Relaxed surfaces of RbGa10Co14Fe6 (P-4m2)

Miller indices refer to the conventional cell with roughly a = 4.0 Å, c = 26.0 Å. A slab's termination, or an adsorbate's site, needn't be the most stable one. Unless it was free, the lattice is the bulk crystal's, which may come from another functional.

A (001) slab (28 Co, 12 Fe, 20 Ga and 2 Rb atoms, net moment 68.4 μB), relaxed in r2SCAN:
62
Lattice="5.6848 0 0 0 5.6848 0 0 0 41.9818" pbc="T T F"
Rb 0 0 8.094
Ga 4.247 1.438 11.042
Ga 1.438 4.247 11.042
Ga 1.432 1.432 11.108
Ga 4.253 4.253 11.108
Co 0 0 12.462
Co 2.842 0 12.484
Co 0 2.842 12.484
Co 2.842 2.842 12.494
Fe 1.418 1.418 13.919
Ga 4.267 1.418 13.935
Ga 1.418 4.267 13.935
Fe 4.267 4.267 13.919
Co 0 0 15.328
Co 2.842 0 15.327
Co 0 2.842 15.327
Co 2.842 2.842 15.325
Ga 1.422 1.422 16.745
Fe 4.263 1.422 16.749
Fe 1.422 4.263 16.749
Ga 4.263 4.263 16.745
Co 0 0 18.159
Co 2.842 0 18.16
Co 0 2.842 18.16
Co 2.842 2.842 18.16
Fe 1.421 1.421 19.577
Ga 4.264 1.421 19.575
Ga 1.421 4.264 19.575
Fe 4.264 4.264 19.577
Co 0 0 20.991
Co 2.842 0 20.991
Co 0 2.842 20.991
Co 2.842 2.842 20.99
Ga 1.421 1.421 22.407
Fe 4.263 1.421 22.405
Fe 1.421 4.263 22.405
Ga 4.263 4.263 22.407
Co 0 0 23.822
Co 2.842 0 23.822
Co 0 2.842 23.822
Co 2.842 2.842 23.822
Fe 1.421 1.421 25.232
Ga 4.264 1.42 25.237
Ga 1.42 4.264 25.237
Fe 4.264 4.264 25.232
Co 0 0 26.657
Co 2.842 0 26.654
Co 0 2.842 26.654
Co 2.842 2.842 26.653
Ga 1.425 1.425 28.047
Ga 4.26 4.26 28.047
Fe 4.261 1.424 28.063
Fe 1.424 4.261 28.063
Co 0 0 29.488
Co 2.842 0 29.498
Co 0 2.842 29.498
Co 2.842 2.842 29.519
Ga 1.405 1.405 30.939
Ga 4.274 1.41 30.874
Ga 1.41 4.274 30.874
Ga 4.28 4.28 30.939
Rb 2.842 2.842 33.888

A (100) slab (42 Co, 18 Fe, 30 Ga and 3 Rb atoms, net moment 108.1 μB), relaxed in r2SCAN with the first 31 atoms held:
93
Lattice="4.0197 0 0 0 26.0818 0 0 0 25.9493" pbc="T T F"
Rb 0 0 11.97
Ga 2.01 3.144 11.97
Co 0 4.53 11.97
Fe 2.01 5.969 11.97
Co 0 7.379 11.97
Ga 2.01 8.796 11.97
Co 0 10.211 11.97
Fe 2.01 11.628 11.97
Co 0 13.041 11.97
Ga 2.01 14.457 11.97
Co 0 15.871 11.97
Fe 2.01 17.28 11.97
Co 0 18.703 11.97
Ga 2.01 20.094 11.97
Co 0 21.552 11.97
Ga 2.01 22.999 11.97
Ga 0 3.083 13.98
Co 2.01 4.542 13.98
Ga 0 5.988 13.98
Co 2.01 7.381 13.98
Fe 0 8.802 13.98
Co 2.01 10.211 13.98
Ga 0 11.625 13.98
Co 2.01 13.041 13.98
Fe 0 14.454 13.98
Co 2.01 15.87 13.98
Ga 0 17.285 13.98
Co 2.01 18.701 13.98
Fe 0 20.113 13.98
Co 2.01 21.539 13.98
Ga 0 22.938 13.98
Rb 0 0.009 7.309
Ga 2.01 3.297 7.78
Ga 2.01 8.824 7.82
Ga 2.01 14.446 7.848
Ga 2.01 22.887 7.848
Co 0 4.62 7.924
Ga 2.01 20.033 7.886
Fe 2.01 6.058 8.044
Co 0 7.425 7.967
Co 0 10.21 7.984
Fe 2.01 11.619 8.027
Co 0 13.048 7.97
Co 0 15.844 7.96
Fe 2.01 17.25 8.049
Co 0 18.675 7.953
Co 0 21.469 7.955
Ga 0 3.116 9.859
Co 2.01 10.208 9.942
Co 2.01 13.046 9.944
Fe 0 20.11 9.949
Ga 0 22.907 9.891
Co 2.01 4.571 9.964
Ga 0 5.996 9.976
Co 2.01 7.413 9.95
Fe 0 8.81 9.973
Ga 0 11.631 9.98
Fe 0 14.448 9.96
Co 2.01 15.85 9.95
Ga 0 17.277 9.973
Co 2.01 18.685 9.96
Co 2.01 21.507 9.965
Co 0 4.579 15.982
Fe 2.01 5.98 15.994
Co 0 7.407 15.985
Ga 2.01 8.813 15.973
Co 0 10.238 15.999
Fe 2.01 11.638 15.99
Co 0 13.037 16.006
Ga 2.01 14.451 15.97
Co 0 15.869 16.006
Fe 2.01 17.267 15.976
Co 0 18.653 15.99
Ga 2.01 20.065 15.954
Co 0 21.514 16.018
Ga 2.01 22.982 16.021
Ga 2.01 3.178 16.063
Rb 0 25.966 16.993
Fe 0 8.847 17.905
Fe 0 14.469 17.928
Fe 0 20.006 17.907
Co 2.01 21.476 17.897
Co 2.01 4.657 17.992
Co 2.01 7.431 17.987
Co 2.01 10.248 17.985
Co 2.01 13.038 17.98
Co 2.01 15.876 17.959
Co 2.01 18.651 17.951
Ga 0 6.102 18.073
Ga 0 11.643 18.104
Ga 0 17.259 18.133
Ga 0 3.363 18.195
Ga 0 22.375 18.642

A (101) slab (42 Co, 18 Fe, 30 Ga and 3 Rb atoms, net moment 107.9 μB), relaxed in r2SCAN with the first 39 atoms held:
93
Lattice="4.0197 0 0 0 26.3897 0 0 0 28.8471" pbc="T T F"
Co 0 3.865 12.134
Ga 0 16.778 12.09
Co 2.01 18.177 12.306
Fe 2.01 5.287 12.353
Fe 0 19.572 12.521
Co 0 6.68 12.568
Co 2.01 20.982 12.738
Ga 2.01 8.081 12.784
Co 0 9.48 12.999
Ga 0 22.364 12.951
Fe 2.01 10.88 13.215
Co 0 12.276 13.43
Ga 2.01 13.676 13.646
Ga 0 2.128 13.9
Co 0 15.073 13.861
Co 2.01 3.571 14.122
Fe 2.01 16.466 14.076
Ga 0 5 14.342
Co 0 17.873 14.293
Ga 2.01 19.247 14.505
Co 2.01 6.376 14.555
Co 0 20.688 14.727
Fe 0 7.78 14.771
Ga 2.01 22.118 14.947
Co 2.01 9.174 14.986
Ga 0 10.571 15.201
Co 2.01 11.97 15.417
Rb 0 25.165 15.417
Fe 0 13.367 15.632
Co 2.01 14.767 15.848
Ga 2.01 1.883 15.896
Co 0 3.253 16.107
Ga 0 16.165 16.063
Fe 2.01 4.674 16.326
Co 2.01 17.564 16.279
Co 0 6.068 16.541
Fe 0 18.96 16.494
Co 2.01 20.37 16.711
Ga 2.01 7.469 16.757
Ga 2.01 3.71 7.546
Co 0 4.658 8.219
Fe 2.01 6.074 8.456
Co 0 7.396 8.633
Ga 2.01 8.789 8.674
Co 0 10.109 9.071
Fe 2.01 11.485 9.313
Co 0 12.907 9.477
Ga 2.01 14.303 9.571
Ga 0 2.868 9.808
Co 0 15.67 9.89
Co 2.01 4.273 10.1
Fe 2.01 17.048 10.197
Co 0 18.475 10.321
Ga 0 5.669 10.403
Ga 2.01 19.825 10.467
Co 2.01 7.058 10.579
Rb 0 25.686 10.653
Fe 0 8.421 10.822
Co 0 21.238 10.791
Ga 2.01 22.618 10.848
Co 2.01 9.803 10.999
Ga 0 11.201 11.252
Co 2.01 12.602 11.43
Fe 0 13.982 11.657
Ga 2.01 2.535 11.849
Co 2.01 15.37 11.863
Co 0 8.877 16.984
Ga 0 21.704 17
Fe 2.01 10.267 17.192
Co 0 11.65 17.418
Ga 2.01 13.052 17.596
Co 0 14.452 17.851
Ga 0 1.585 18.012
Fe 2.01 15.836 18.029
Co 2.01 2.995 18.063
Co 0 17.203 18.267
Ga 0 4.411 18.372
Ga 2.01 18.598 18.443
Co 2.01 5.769 18.527
Fe 0 7.198 18.648
Co 0 19.993 18.747
Co 2.01 8.579 18.958
Ga 2.01 21.468 18.995
Ga 0 9.948 19.274
Co 2.01 11.346 19.37
Fe 0 12.773 19.535
Co 2.01 14.154 19.778
Rb 0 24.386 19.833
Ga 0 15.484 20.17
Co 2.01 16.882 20.207
Fe 0 18.215 20.386
Co 2.01 19.657 20.598
Ga 0 20.543 21.35

A (102) slab (42 Co, 18 Fe, 30 Ga and 3 Rb atoms, net moment 108.1 μB), relaxed in r2SCAN with the first 54 atoms held:
93
Lattice="4.0197 0 0 0 27.2927 0 0 0 31.334" pbc="T T F"
Ga 0 10.517 12.369
Co 0 17.873 12.533
Fe 2.01 4.52 12.623
Co 2.01 11.87 12.786
Ga 2.01 19.202 12.943
Co 0 5.867 13.039
Fe 0 13.221 13.202
Co 0 20.595 13.372
Ga 2.01 7.222 13.456
Co 2.01 14.574 13.619
Ga 0 1.17 13.694
Ga 2.01 21.979 13.799
Co 0 8.574 13.873
Ga 0 15.926 14.036
Co 2.01 2.565 14.124
Fe 2.01 9.928 14.29
Ga 0 3.946 14.55
Co 2.01 17.279 14.453
Co 0 11.278 14.707
Rb 0 24.925 14.707
Fe 0 18.629 14.869
Co 2.01 5.277 14.96
Ga 2.01 12.631 15.124
Co 2.01 19.992 15.289
Fe 0 6.635 15.379
Co 0 13.983 15.54
Ga 2.01 0.636 15.633
Ga 0 21.328 15.701
Co 2.01 7.982 15.794
Co 0 1.961 16.041
Fe 2.01 15.329 15.955
Ga 0 9.333 16.21
Co 0 16.689 16.375
Fe 2.01 3.336 16.465
Co 2.01 10.686 16.627
Ga 2.01 18.018 16.784
Co 0 4.683 16.88
Fe 0 12.037 17.044
Co 0 19.411 17.214
Ga 2.01 6.038 17.298
Co 2.01 13.39 17.461
Ga 0 27.278 17.535
Ga 2.01 20.795 17.64
Co 0 7.39 17.714
Ga 0 14.742 17.878
Co 2.01 1.381 17.965
Fe 2.01 8.744 18.132
Co 2.01 16.095 18.295
Ga 0 2.762 18.391
Co 0 10.094 18.548
Rb 0 23.74 18.548
Fe 0 17.445 18.711
Co 2.01 4.093 18.801
Ga 2.01 11.447 18.965
Ga 2.01 3.664 7.642
Co 0 4.52 8.431
Fe 2.01 5.878 8.878
Co 0 7.154 9.246
Ga 2.01 8.521 9.484
Ga 0 2.518 9.731
Co 0 9.767 10.062
Co 2.01 3.866 10.246
Fe 2.01 11.091 10.517
Rb 0 26.402 10.535
Ga 0 5.192 10.744
Co 0 12.477 10.888
Co 2.01 6.535 11.124
Ga 2.01 13.838 11.202
Fe 0 7.843 11.563
Ga 2.01 1.875 11.714
Co 0 15.149 11.7
Co 2.01 9.179 11.936
Co 0 3.162 12.187
Fe 2.01 16.473 12.207
Fe 0 5.492 19.128
Co 2.01 18.803 19.145
Co 0 12.786 19.398
Co 2.01 6.816 19.634
Ga 0 20.046 19.612
Fe 2.01 14.123 19.773
Ga 0 8.126 20.133
Co 0 15.435 20.211
Co 2.01 9.488 20.446
Ga 2.01 16.772 20.59
Fe 0 10.873 20.817
Co 0 18.114 21.095
Co 2.01 12.199 21.272
Ga 2.01 19.446 21.568
Ga 0 13.447 21.848
Co 2.01 14.816 22.091
Fe 0 16.096 22.461
Co 2.01 17.462 22.898
Ga 0 18.315 23.691

A (113) slab (56 Co, 24 Fe, 40 Ga and 4 Rb atoms, net moment 152.8 μB), relaxed in r2SCAN with the first 45 atoms held:
124
Lattice="5.6848 0 0 2.8424 27.4403 0 0 0 25.9266" pbc="T T F"
Co 2.842 0.784 10.773
Co 5.685 0.773 10.769
Ga 1.421 7.958 11.623
Fe 4.264 7.96 11.624
Co 2.842 12.435 11.592
Co 5.685 12.435 11.592
Fe 4.264 16.909 11.559
Ga 7.106 16.891 11.553
Co 2.842 3.482 11.655
Co 5.685 3.48 11.655
Ga 7.106 26.396 11.67
Ga 4.264 26.454 11.689
Rb 5.685 23.024 12.063
Ga 4.264 19.594 12.437
Co 2.842 6.173 12.535
Co 5.685 6.172 12.535
Fe 1.421 10.647 12.502
Ga 4.264 10.65 12.503
Co 2.842 15.127 12.472
Co 5.685 15.125 12.471
Ga 7.106 19.652 12.456
Fe 1.421 1.698 12.567
Ga 4.264 1.717 12.573
Ga 1.421 4.386 13.446
Fe 4.264 4.391 13.448
Co 2.842 8.862 13.414
Co 5.685 8.862 13.414
Ga 1.421 13.338 13.382
Fe 4.264 13.333 13.381
Co 2.842 17.835 13.357
Co 5.685 17.823 13.353
Co 2.842 27.341 13.475
Co 5.685 27.33 13.471
Fe 1.421 7.077 14.326
Ga 4.264 7.075 14.325
Co 2.842 11.551 14.293
Co 5.685 11.552 14.293
Ga 4.264 16.007 14.255
Fe 7.106 16.026 14.261
Co 2.842 2.597 14.356
Co 5.685 2.599 14.357
Ga 4.264 25.512 14.372
Ga 7.106 25.571 14.391
Rb 2.842 22.141 14.765
Ga 7.106 18.711 15.139
Co 2.899 2.13 8.002
Co 5.627 2.131 7.999
Ga 7.109 15.013 8.009
Ga 1.422 6.144 8.063
Fe 4.263 6.164 8.144
Co 2.942 10.844 8.059
Co 5.585 10.843 8.059
Fe 4.265 14.987 8.082
Co 2.66 19.63 8.374
Co 5.947 19.704 8.436
Ga 1.428 0.212 8.727
Ga 4.288 17.739 8.654
Rb 2.867 24.136 8.659
Ga 4.259 0.227 8.784
Ga 4.264 8.878 8.78
Co 2.845 13.219 8.821
Co 5.686 13.218 8.819
Fe 7.122 17.672 8.84
Co 2.867 4.35 8.888
Co 5.661 4.352 8.889
Fe 1.421 8.941 8.907
Co 2.875 15.96 9.724
Co 5.658 15.966 9.723
Co 2.854 7.099 9.776
Co 5.673 7.098 9.775
Ga 1.421 11.519 9.843
Ga 1.419 2.631 9.922
Fe 4.264 2.611 9.94
Fe 4.264 11.517 9.877
Ga 4.256 20.626 10.026
Ga 7.239 20.879 10.136
Co 2.835 18.579 10.568
Co 5.71 18.624 10.577
Fe 1.421 5.284 10.727
Ga 4.263 5.283 10.745
Co 2.841 9.718 10.688
Co 5.686 9.718 10.689
Ga 4.266 14.187 10.694
Fe 7.107 14.193 10.682
Ga 1.421 9.767 15.208
Fe 4.264 9.766 15.213
Co 2.841 14.241 15.185
Co 5.688 14.244 15.186
Ga 4.272 18.671 15.209
Ga 1.418 0.843 15.273
Fe 4.264 0.834 15.267
Co 2.842 5.319 15.261
Co 5.685 5.319 15.261
Fe 1.422 12.44 16.011
Ga 4.265 12.435 16.044
Fe 1.421 3.514 16.076
Ga 4.263 3.518 16.104
Co 2.813 16.856 16.106
Co 5.726 16.873 16.126
Co 2.832 7.955 16.177
Co 5.696 7.955 16.177
Co 2.833 26.453 16.221
Co 5.685 26.474 16.22
Fe 4.264 6.105 17.034
Fe 4.266 14.988 16.953
Ga 7.066 24.53 17.042
Co 2.846 1.819 17.131
Co 5.679 1.819 17.129
Co 2.843 10.736 17.08
Co 5.685 10.736 17.08
Ga 7.108 15.069 17.083
Ga 1.421 6.178 17.169
Ga 4.259 24.732 17.225
Fe 1.417 0.039 17.837
Fe 1.421 8.946 17.798
Co 2.748 13.121 17.823
Co 5.782 13.121 17.825
Co 2.742 4.207 17.887
Co 5.785 4.208 17.886
Ga 4.264 8.915 17.882
Ga 4.258 17.533 17.911
Ga 7.165 18.06 17.867
Ga 4.263 0.018 17.954
Rb 5.381 21.189 18.317

A (112) slab (56 Co, 24 Fe, 40 Ga and 4 Rb atoms, net moment 153.9 μB), relaxed in r2SCAN with the first 50 atoms held:
124
Lattice="5.6848 0 0 0 26.6941 0 0 0 28.9387" pbc="T T F"
Ga 1.421 4.943 12.426
Fe 4.264 4.924 12.422
Co 0 12.136 12.54
Co 2.842 12.136 12.54
Rb 0 25.483 12.54
Ga 1.421 19.33 12.653
Fe 4.264 19.349 12.657
Fe 1.421 7.692 13.025
Ga 4.264 7.687 13.024
Co 0 14.901 13.142
Co 2.842 14.901 13.142
Ga 4.264 22.109 13.259
Ga 1.421 22.169 13.272
Co 0 3.216 13.504
Co 2.842 3.228 13.507
Ga 1.421 10.45 13.627
Fe 4.264 10.453 13.627
Co 0 17.667 13.745
Co 2.842 17.669 13.745
Co 0 5.999 14.111
Co 2.842 6.001 14.111
Fe 1.421 13.215 14.229
Ga 4.264 13.217 14.23
Co 0 20.44 14.349
Co 2.842 20.452 14.352
Ga 4.264 1.499 14.585
Ga 1.421 1.559 14.598
Co 0 8.766 14.714
Co 2.842 8.767 14.714
Ga 1.421 15.981 14.832
Fe 4.264 15.976 14.831
Fe 1.421 4.318 15.199
Ga 4.264 4.338 15.203
Co 0 11.531 15.317
Co 2.842 11.531 15.317
Rb 2.842 24.878 15.317
Fe 1.421 18.744 15.434
Ga 4.264 18.725 15.43
Ga 1.421 7.081 15.801
Fe 4.264 7.086 15.803
Co 0 14.296 15.919
Co 2.842 14.296 15.919
Ga 1.421 21.504 16.036
Ga 4.264 21.564 16.049
Co 0 2.622 16.284
Co 2.842 2.61 16.282
Fe 1.421 9.848 16.404
Ga 4.264 9.845 16.404
Co 0 17.063 16.523
Co 2.842 17.062 16.522
Co 0.053 5.077 7.812
Co 2.785 5.087 7.805
Co 2.929 7.472 8.488
Co 5.604 7.463 8.485
Ga 4.264 3.224 8.645
Ga 1.422 3.245 8.69
Co 2.842 10.089 9.062
Co 5.683 10.087 9.061
Rb 2.854 26.385 9.121
Fe 1.42 5.723 9.667
Ga 4.261 5.731 9.678
Co 2.845 12.798 9.666
Co 5.681 12.8 9.667
Ga 1.421 8.391 10.23
Fe 4.265 8.377 10.311
Co 0.001 15.53 10.273
Co 2.848 15.522 10.272
Co 0.004 3.925 10.626
Co 2.839 3.923 10.628
Ga 1.442 22.743 10.679
Ga 4.17 22.898 10.749
Ga 4.264 11.1 10.824
Fe 1.421 11.082 10.886
Co 0.037 18.245 10.87
Co 2.803 18.227 10.868
Co 0.013 6.676 11.357
Co 2.829 6.676 11.358
Ga 1.421 13.834 11.428
Co 2.908 20.786 11.365
Co 5.594 20.836 11.376
Fe 4.264 13.82 11.494
Ga 1.423 2.193 11.706
Ga 4.263 2.265 11.713
Co 0 9.408 11.947
Co 2.843 9.408 11.946
Ga 4.265 16.589 12.029
Fe 1.421 16.567 12.097
Co 0.007 5.387 16.957
Co 2.837 5.387 16.955
Ga 1.421 12.61 16.985
Fe 4.264 12.61 16.981
Co 0.001 19.85 17.127
Co 2.841 19.843 17.128
Ga 1.414 0.872 17.408
Ga 4.269 0.859 17.4
Co 0 8.145 17.566
Co 2.843 8.146 17.566
Fe 1.421 15.374 17.584
Ga 4.264 15.373 17.579
Fe 4.262 3.716 17.866
Ga 1.426 3.68 17.973
Co 0 10.91 18.157
Co 2.843 10.911 18.157
Ga 1.42 18.105 18.185
Fe 4.265 18.146 18.21
Fe 1.422 6.494 18.514
Ga 4.264 6.462 18.606
Co 0.001 13.665 18.739
Co 2.842 13.666 18.739
Ga 4.257 20.776 18.927
Rb 5.635 24.303 18.878
Ga 1.433 20.848 18.951
Fe 4.263 9.265 19.116
Ga 1.421 9.24 19.217
Co 2.854 16.403 19.337
Co 5.673 16.403 19.337
Fe 1.421 12.027 19.704
Ga 4.264 12.006 19.809
Co 0.025 19.121 19.937
Co 2.819 19.11 19.94
Fe 4.264 14.757 20.301
Ga 1.422 14.741 20.409
Fe 1.42 17.462 20.894
Ga 4.267 17.537 21.013

A (112) slab (56 Co, 24 Fe, 40 Ga and 4 Rb atoms, net moment 153.8 μB), relaxed in r2SCAN with the first 50 atoms held:
124
Lattice="5.6848 0 0 0 26.6941 0 0 0 26.7761" pbc="T T F"
Ga 1.421 4.943 11.346
Fe 4.264 4.924 11.342
Co 0 12.136 11.459
Co 2.842 12.136 11.459
Rb 0 25.483 11.459
Ga 1.421 19.33 11.573
Fe 4.264 19.349 11.577
Fe 1.421 7.692 11.945
Ga 4.264 7.687 11.944
Co 0 14.901 12.062
Co 2.842 14.901 12.062
Ga 4.264 22.109 12.178
Ga 1.421 22.169 12.191
Co 0 3.216 12.424
Co 2.842 3.228 12.427
Ga 1.421 10.45 12.546
Fe 4.264 10.453 12.547
Co 0 17.667 12.665
Co 2.842 17.669 12.665
Co 0 5.999 13.031
Co 2.842 6.001 13.031
Fe 1.421 13.215 13.149
Ga 4.264 13.217 13.149
Co 0 20.44 13.269
Co 2.842 20.452 13.272
Ga 4.264 1.499 13.504
Ga 1.421 1.559 13.517
Co 0 8.766 13.634
Co 2.842 8.767 13.634
Ga 1.421 15.981 13.752
Fe 4.264 15.976 13.751
Fe 1.421 4.318 14.119
Ga 4.264 4.338 14.123
Co 0 11.531 14.236
Co 2.842 11.531 14.236
Rb 2.842 24.878 14.236
Ga 4.264 18.725 14.35
Fe 1.421 18.744 14.354
Ga 1.421 7.081 14.721
Fe 4.264 7.086 14.722
Co 0 14.296 14.839
Co 2.842 14.296 14.839
Ga 1.421 21.504 14.956
Ga 4.264 21.564 14.969
Co 0 2.622 15.204
Co 2.842 2.61 15.201
Fe 1.421 9.848 15.324
Ga 4.264 9.845 15.324
Co 0 17.063 15.442
Co 2.842 17.062 15.442
Ga 1.411 2.923 7.847
Rb 2.69 26.065 7.837
Ga 4.309 2.65 7.89
Co 0.071 10.252 8.088
Co 2.771 10.265 8.08
Ga 1.421 17.101 8.198
Fe 4.264 17.095 8.306
Fe 1.423 5.585 8.646
Ga 4.264 5.612 8.578
Co 5.477 12.748 8.674
Co 3.043 12.753 8.676
Ga 4.267 19.928 8.804
Fe 1.419 19.906 8.901
Ga 1.424 8.366 8.999
Fe 4.267 8.419 9.155
Co 0.003 15.417 9.205
Co 2.84 15.415 9.202
Ga 1.42 22.763 9.331
Ga 4.248 22.82 9.38
Co 0.001 3.907 9.584
Co 2.848 3.893 9.565
Ga 4.262 11.026 9.84
Fe 1.421 11.105 9.802
Co 0.001 18.246 9.835
Co 2.842 18.246 9.833
Co 0.016 6.671 10.19
Co 2.828 6.669 10.191
Ga 1.42 13.789 10.338
Fe 4.263 13.828 10.421
Co 0.007 21.046 10.443
Co 2.834 21.034 10.441
Ga 1.431 2.16 10.683
Ga 4.26 2.208 10.687
Co 0.014 9.351 10.833
Co 2.83 9.351 10.833
Fe 1.422 16.534 10.97
Ga 4.263 16.559 10.977
Co 5.676 5.449 15.829
Co 2.852 5.45 15.827
Ga 1.422 12.628 15.928
Fe 4.264 12.652 15.949
Co 0.01 19.839 16.094
Co 2.831 19.833 16.094
Co 2.861 8.155 16.476
Co 5.667 8.156 16.476
Fe 1.422 15.38 16.487
Ga 4.265 15.357 16.485
Ga 1.424 0.994 16.572
Ga 4.258 1.055 16.559
Ga 1.425 3.765 16.821
Fe 4.263 3.757 16.823
Co 2.85 10.929 17.073
Co 5.677 10.93 17.073
Ga 1.42 18.015 17.144
Fe 4.264 18.062 17.073
Fe 1.421 6.437 17.496
Ga 4.268 6.488 17.65
Co 0.059 13.786 17.707
Co 2.782 13.793 17.712
Rb 0.004 24.097 17.821
Fe 4.264 9.274 18.021
Ga 4.261 20.547 18
Ga 1.421 9.229 18.093
Ga 1.423 20.541 18.069
Co 2.874 2.324 18.192
Co 5.654 2.309 18.168
Co 2.885 16.287 18.279
Co 5.651 16.28 18.28
Co 2.862 4.68 18.559
Co 5.668 4.658 18.562
Fe 1.422 12.023 18.602
Ga 4.263 12.11 18.691
Co 2.929 18.742 18.961
Co 5.592 18.736 18.965

A (111) slab (56 Co, 24 Fe, 40 Ga and 4 Rb atoms, net moment 154.5 μB), relaxed in r2SCAN with the first 48 atoms held:
124
Lattice="5.6848 0 0 2.8424 26.2362 0 0 0 27.7907" pbc="T T F"
Ga 1.421 11.095 11.701
Fe 4.264 11.097 11.701
Rb 2.842 25.62 11.855
Ga 4.264 13.91 12.008
Fe 7.106 13.907 12.008
Co 2.842 3.9 12.347
Co 5.685 3.888 12.345
Fe 4.264 16.717 12.314
Ga 7.106 16.722 12.314
Ga 4.264 19.513 12.619
Fe 7.106 19.533 12.621
Co 2.842 6.721 12.654
Co 5.685 6.719 12.654
Ga 7.106 22.341 12.927
Ga 4.264 22.402 12.933
Co 2.842 9.535 12.961
Co 5.685 9.535 12.961
Co 2.842 12.348 13.267
Co 5.685 12.348 13.267
Ga 4.264 2.295 13.601
Ga 1.421 2.356 13.608
Co 2.842 15.161 13.574
Co 5.685 15.161 13.574
Fe 1.421 5.164 13.914
Ga 4.264 5.183 13.916
Co 2.842 17.975 13.881
Co 5.685 17.977 13.881
Ga 1.421 7.975 14.22
Fe 4.264 7.98 14.221
Co 2.842 20.797 14.188
Co 5.685 20.809 14.189
Fe 1.421 10.789 14.527
Ga 4.264 10.787 14.527
Rb 5.685 25.312 14.68
Fe 4.264 13.599 14.833
Ga 7.106 13.602 14.834
Ga 4.264 16.414 15.14
Fe 7.106 16.409 15.139
Co 2.842 3.58 15.171
Co 5.685 3.592 15.172
Fe 4.264 19.225 15.446
Ga 7.106 19.205 15.444
Co 2.842 6.411 15.48
Co 5.685 6.413 15.48
Co 2.842 9.227 15.786
Co 5.685 9.228 15.786
Ga 4.264 22.033 15.752
Ga 7.106 22.094 15.759
Ga 1.408 3.034 7.837
Ga 4.298 2.926 7.882
Ga 4.263 5.826 8.237
Rb 5.623 25.832 8.208
Fe 1.422 5.848 8.342
Ga 1.421 8.605 8.541
Fe 4.264 8.595 8.648
Ga 4.263 11.404 8.84
Fe 1.421 11.397 8.945
Ga 7.106 14.22 9.142
Fe 4.263 14.204 9.246
Co 2.832 4.265 9.444
Co 5.699 4.279 9.46
Ga 4.264 17.033 9.452
Fe 7.107 17.011 9.553
Co 2.848 7.064 9.788
Co 5.679 7.065 9.788
Ga 7.11 19.855 9.781
Fe 4.262 19.821 9.873
Ga 4.268 22.742 10.041
Co 2.843 9.854 10.073
Co 5.685 9.855 10.073
Ga 7.093 22.743 10.078
Co 2.843 12.664 10.37
Co 5.685 12.664 10.37
Ga 1.432 2.635 10.731
Ga 4.26 2.709 10.723
Co 2.843 15.475 10.675
Co 5.684 15.475 10.674
Co 2.838 18.277 10.988
Co 5.691 18.277 10.985
Ga 1.423 5.494 11.107
Fe 4.263 5.465 11.103
Co 2.859 21.104 11.309
Co 5.669 21.09 11.309
Fe 1.421 8.289 11.421
Ga 4.264 8.29 11.421
Co 2.839 12.027 16.098
Co 5.687 12.027 16.098
Co 2.838 14.819 16.393
Co 5.691 14.818 16.391
Ga 4.262 2.248 16.749
Ga 1.423 4.941 16.726
Fe 4.264 4.935 16.712
Co 2.823 17.6 16.684
Co 5.702 17.606 16.685
Ga 1.424 2.206 16.779
Fe 1.421 7.701 17.005
Ga 4.263 7.685 17.074
Co 2.842 20.485 17.056
Co 5.686 20.499 17.076
Fe 4.264 10.477 17.318
Ga 1.421 10.47 17.387
Fe 7.106 13.271 17.627
Ga 4.263 13.256 17.68
Fe 4.267 16.02 17.9
Ga 7.099 16.033 18.009
Co 2.9 3.686 18.233
Co 5.634 3.674 18.222
Ga 4.257 18.799 18.183
Fe 7.101 18.765 18.257
Co 2.771 6.21 18.406
Co 5.75 6.2 18.405
Rb 2.823 24.813 18.354
Co 2.844 8.922 18.717
Co 5.685 8.918 18.716
Co 2.847 11.695 19.023
Co 5.681 11.696 19.022
Ga 7.137 21.306 18.954
Ga 4.246 21.353 19.024
Co 2.847 14.462 19.321
Co 5.667 14.465 19.328
Co 3.004 17.162 19.554
Co 5.52 17.224 19.583
Co 2.794 19.521 20.037
Co 5.729 19.603 19.992
